Computed properties of Mg3Pt3As4 (P-43m)

This crystal was modelled from Mg3Cu3As4 (P-43m; itself a randomly generated crystal) by replacing Cu by Ni, then replacing Ni by Pt.

Method
Our DFT code relaxed the cell in PBEsol, with our DFT code's soft PAW datasets, plane waves to 420 eV, Gaussian smearing of 0.1 eV. A copy was also relaxed with the machine-learned potential PET-OMat-S.

Computing times, on virtual CPUs of a shared Intel Xeon (Granite Rapids) server
Method | k-points | One run
PBEsol (our DFT code) | 6×6×6 | 74 s on 1 CPU
MS2 (VASP) | 6×6×6 | not given
PET-OMat-S | n/a | under 1 s on 1 CPU
One run is the wall time to compute the 10-atom cell from scratch, at fixed geometry with those k-points, plus any analysis of its bands, orbitals and charges, which differs between methods.

A machine-learned potential finds that this structure, once disturbed, distorts and gains at least 17 meV per atom. The density of states is a broadened average over interpolated bands, and can be 20% or more from the value at the Fermi level itself.

Properties
Formation energy (eV/atom): PBEsol gives −0.297, PET-OMat-S gives −0.313
Volume per atom (Å³): PBEsol gives 20.83, PET-OMat-S gives 21.64
Bulk modulus (GPa): PET-OMat-S gives 80
Density of states at E_F (states/eV per atom): PBEsol gives 0.52
Highest phonon at Γ (cm⁻¹): PBEsol gives 266, PET-OMat-S gives 245

It has no band gap in PBEsol, and the states at the Fermi level are mainly As p and Pt d.

Stability
At 0 K, PBEsol finds a vibration that is very soft or unstable.

Structure
The crystal is cubic (P-43m). Its primitive cell in POSCAR format:
Mg3Pt3As4
1.0
5.9275 0 0
0 5.9275 0
0 0 5.9275
Mg Pt As
3 3 4
Direct
0.5 0 0
0 0 0.5
0 0.5 0
0 0.5 0.5
0.5 0 0.5
0.5 0.5 0
0.706 0.294 0.706
0.294 0.706 0.706
0.294 0.294 0.294
0.706 0.706 0.294